Relaxed structures: F-43m CdTe(110) on R-3m RbLuS2(10-11)

4 cells of CdTe(110) on 4 of RbLuS2(10-11), with [1-1-2] along [01-1-1]; the film is strained by +4.9% and −3.9% in the plane and +0.6% along its normal. The learned potential PET-MAD placed the film on the substrate, for up to three pairs of terminations. DFT then relaxed up to 6 Å on each side of the interface, with the rest of the substrate held and the rest of the film rigid, and the same atoms of each slab alone.

The interface (40 Cd, 24 Lu, 24 Rb, 48 S and 40 Te atoms), relaxed in r2SCAN+rVV10:
176
Lattice="-1.9743 7.6853 0 -15.7943 0 0 0 0 56" pbc="T T F"
Rb -13.85 4.875 6.501
Rb -5.952 4.875 6.501
S -15.766 7.244 7.455
S -11.877 7.165 7.506
S -7.869 7.244 7.455
S -3.98 7.165 7.506
Lu -15.809 0.789 8.56
Lu -11.835 0.834 8.596
Lu -7.912 0.789 8.56
Lu -3.937 0.834 8.596
S -9.859 2.547 9.285
S -1.962 2.547 9.285
S -13.832 2.6 9.253
S -5.935 2.6 9.253
Rb -15.847 5.069 9.938
Rb -7.949 5.069 9.938
Rb -11.795 5.046 9.969
Rb -3.898 5.046 9.969
S -13.83 7.574 10.982
S -9.861 7.581 10.975
S -5.933 7.574 10.982
S -1.963 7.581 10.975
Lu -13.821 1.583 11.799
Lu -9.869 1.569 11.8
Lu -5.923 1.583 11.799
Lu -1.972 1.569 11.8
S -15.794 3.155 12.713
S -11.846 3.155 12.713
S -7.897 3.155 12.713
S -3.949 3.155 12.713
Rb -13.82 5.657 13.491
Rb -9.871 5.657 13.491
Rb -5.923 5.657 13.491
Rb -1.974 5.657 13.491
S -13.82 0.472 14.268
S -9.871 0.472 14.268
S -5.923 0.472 14.268
S -1.974 0.472 14.268
Lu -15.794 2.067 15.182
Lu -11.846 2.067 15.182
Lu -7.897 2.067 15.182
Lu -3.949 2.067 15.182
S -13.82 3.663 16.095
S -9.871 3.663 16.095
S -5.923 3.663 16.095
S -1.974 3.663 16.095
Rb -15.794 6.164 16.873
Rb -11.846 6.164 16.873
Rb -7.897 6.164 16.873
Rb -3.949 6.164 16.873
S -15.794 0.98 17.65
S -11.846 0.98 17.65
S -7.897 0.98 17.65
S -3.949 0.98 17.65
Lu -13.82 2.575 18.564
Lu -9.871 2.575 18.564
Lu -5.923 2.575 18.564
Lu -1.974 2.575 18.564
S -15.794 4.17 19.477
S -11.846 4.17 19.477
S -7.897 4.17 19.477
S -3.949 4.17 19.477
Rb -13.82 6.671 20.255
Rb -9.871 6.671 20.255
Rb -5.923 6.671 20.255
Rb -1.974 6.671 20.255
S -13.82 1.487 21.032
S -9.871 1.487 21.032
S -5.923 1.487 21.032
S -1.974 1.487 21.032
Lu -3.961 3.013 21.902
Lu -15.79 3.061 21.9
Lu -11.84 3.099 21.957
Lu -7.893 3.07 21.958
S -2.026 4.667 22.73
S -13.828 4.724 22.786
S -9.865 4.681 22.862
S -5.868 4.631 22.964
Rb -15.771 7.323 23.516
Rb -11.886 7.293 23.656
Rb -7.968 7.115 23.952
S -3.874 1.807 24.308
Rb -3.681 7.027 24.344
S -7.973 1.969 24.394
S -15.709 2.053 24.442
S -11.925 2.115 24.517
Lu -1.951 3.535 25.017
Lu -5.9 3.324 25.227
Lu -13.878 3.858 25.25
Lu -9.896 3.67 25.317
S -16.078 5.359 25.76
S -11.812 5.39 26.062
S -7.723 4.897 26.31
S -3.834 4.37 26.659
Rb -12.211 0.067 27.268
Rb -5.644 6.861 27.5
Te -6.119 1.355 28.239
Cd -16.759 5.555 28.237
Te -10.164 2.662 28.421
Te -14.4 4.044 28.506
Cd -7.632 3.747 28.617
Cd -11.723 4.985 28.602
Cd -3.855 2.843 28.709
Te -2.611 7.625 28.815
Cd -3.58 5.742 30.627
Te -13.289 0.725 30.719
Te -10.962 6.751 30.681
Cd -8.218 7.492 30.698
Te -2.107 3.229 30.799
Te -6.493 5.168 30.752
Cd -10.627 1.394 30.964
Cd -14.76 3.067 31.069
Te -5.53 1.147 33.102
Cd -2.709 1.578 33.102
Te -9.972 3.068 33.102
Cd -7.152 3.5 33.102
Te -14.415 4.989 33.102
Cd -11.594 5.421 33.102
Te -3.062 6.911 33.102
Cd -16.036 7.342 33.102
Te -13.427 1.147 35.423
Cd -10.607 1.578 35.423
Te -2.075 3.068 35.423
Cd -15.049 3.5 35.423
Te -6.517 4.989 35.423
Cd -3.697 5.421 35.423
Te -10.959 6.911 35.423
Cd -8.139 7.342 35.423
Te -5.53 1.147 37.744
Cd -2.709 1.578 37.744
Te -9.972 3.068 37.744
Cd -7.152 3.5 37.744
Te -14.415 4.989 37.744
Cd -11.594 5.421 37.744
Te -3.062 6.911 37.744
Cd -16.036 7.342 37.744
Te -13.427 1.147 40.065
Cd -10.607 1.578 40.065
Te -2.075 3.068 40.065
Cd -15.049 3.5 40.065
Te -6.517 4.989 40.065
Cd -3.697 5.421 40.065
Te -10.959 6.911 40.065
Cd -8.139 7.342 40.065
Te -5.53 1.147 42.386
Cd -2.709 1.578 42.386
Te -9.972 3.068 42.386
Cd -7.152 3.5 42.386
Te -14.415 4.989 42.386
Cd -11.594 5.421 42.386
Te -3.062 6.911 42.386
Cd -16.036 7.342 42.386
Te -13.427 1.147 44.706
Cd -10.607 1.578 44.707
Te -2.075 3.068 44.706
Cd -15.049 3.5 44.707
Te -6.517 4.989 44.706
Cd -3.697 5.421 44.707
Te -10.959 6.911 44.706
Cd -8.139 7.342 44.707
Te -5.512 1.183 46.987
Te -9.954 3.104 46.987
Te -14.396 5.025 46.987
Te -3.044 6.947 46.987
Cd -2.69 1.619 47.089
Cd -7.132 3.54 47.089
Cd -11.574 5.461 47.089
Cd -16.016 7.383 47.089
Cd -10.786 1.135 48.77
Cd -15.228 3.057 48.77
Cd -3.876 4.978 48.77
Cd -8.319 6.899 48.77
Te -13.485 0.993 49.521
Te -2.133 2.914 49.521
Te -6.575 4.836 49.521
Te -11.017 6.757 49.521

The strained slab of F-43m CdTe(110) alone (40 Cd and 40 Te atoms), relaxed in r2SCAN+rVV10:
80
Lattice="-1.9743 7.6853 0 -15.7943 0 0 0 0 34.56" pbc="T T F"
Te -5.588 0.997 6.663
Te -10.031 2.919 6.664
Te -14.469 4.838 6.657
Te -3.119 6.764 6.66
Cd -2.889 1.142 7.417
Cd -7.331 3.061 7.42
Cd -11.769 4.983 7.415
Cd -16.213 6.902 7.418
Cd -10.579 1.633 9.098
Cd -15.022 3.556 9.096
Cd -3.67 5.476 9.099
Cd -8.112 7.397 9.098
Te -13.407 1.193 9.2
Te -2.054 3.112 9.199
Te -6.497 5.035 9.201
Te -10.938 6.955 9.199
Te -5.52 1.153 11.483
Cd -2.7 1.585 11.483
Te -9.963 3.075 11.483
Cd -7.142 3.506 11.483
Te -14.405 4.996 11.483
Cd -11.584 5.428 11.483
Te -3.053 6.917 11.483
Cd -16.026 7.349 11.483
Te -13.418 1.153 13.804
Cd -10.597 1.585 13.804
Te -2.065 3.075 13.804
Cd -15.039 3.506 13.804
Te -6.508 4.996 13.804
Cd -3.687 5.428 13.804
Te -10.95 6.917 13.804
Cd -8.129 7.349 13.804
Te -5.52 1.153 16.125
Cd -2.7 1.585 16.125
Te -9.963 3.075 16.125
Cd -7.142 3.506 16.125
Te -14.405 4.996 16.125
Cd -11.584 5.428 16.125
Te -3.053 6.917 16.125
Cd -16.026 7.349 16.125
Te -13.418 1.153 18.446
Cd -10.597 1.585 18.446
Te -2.065 3.075 18.446
Cd -15.039 3.506 18.446
Te -6.508 4.996 18.446
Cd -3.687 5.428 18.446
Te -10.95 6.917 18.446
Cd -8.129 7.349 18.446
Te -5.52 1.153 20.767
Cd -2.7 1.585 20.767
Te -9.963 3.075 20.767
Cd -7.142 3.506 20.767
Te -14.405 4.996 20.767
Cd -11.584 5.428 20.767
Te -3.053 6.917 20.767
Cd -16.026 7.349 20.767
Te -13.418 1.153 23.088
Cd -10.597 1.585 23.088
Te -2.065 3.075 23.088
Cd -15.039 3.506 23.088
Te -6.508 4.996 23.088
Cd -3.687 5.428 23.088
Te -10.95 6.917 23.088
Cd -8.129 7.349 23.088
Te -5.502 1.19 25.368
Te -9.944 3.111 25.368
Te -14.387 5.032 25.368
Te -3.034 6.954 25.368
Cd -2.68 1.625 25.47
Cd -7.122 3.547 25.47
Cd -11.564 5.468 25.47
Cd -16.006 7.389 25.47
Cd -10.777 1.142 27.151
Cd -15.219 3.063 27.151
Cd -3.867 4.985 27.151
Cd -8.309 6.906 27.151
Te -13.475 1 27.903
Te -2.123 2.921 27.903
Te -6.565 4.842 27.903
Te -11.007 6.764 27.903
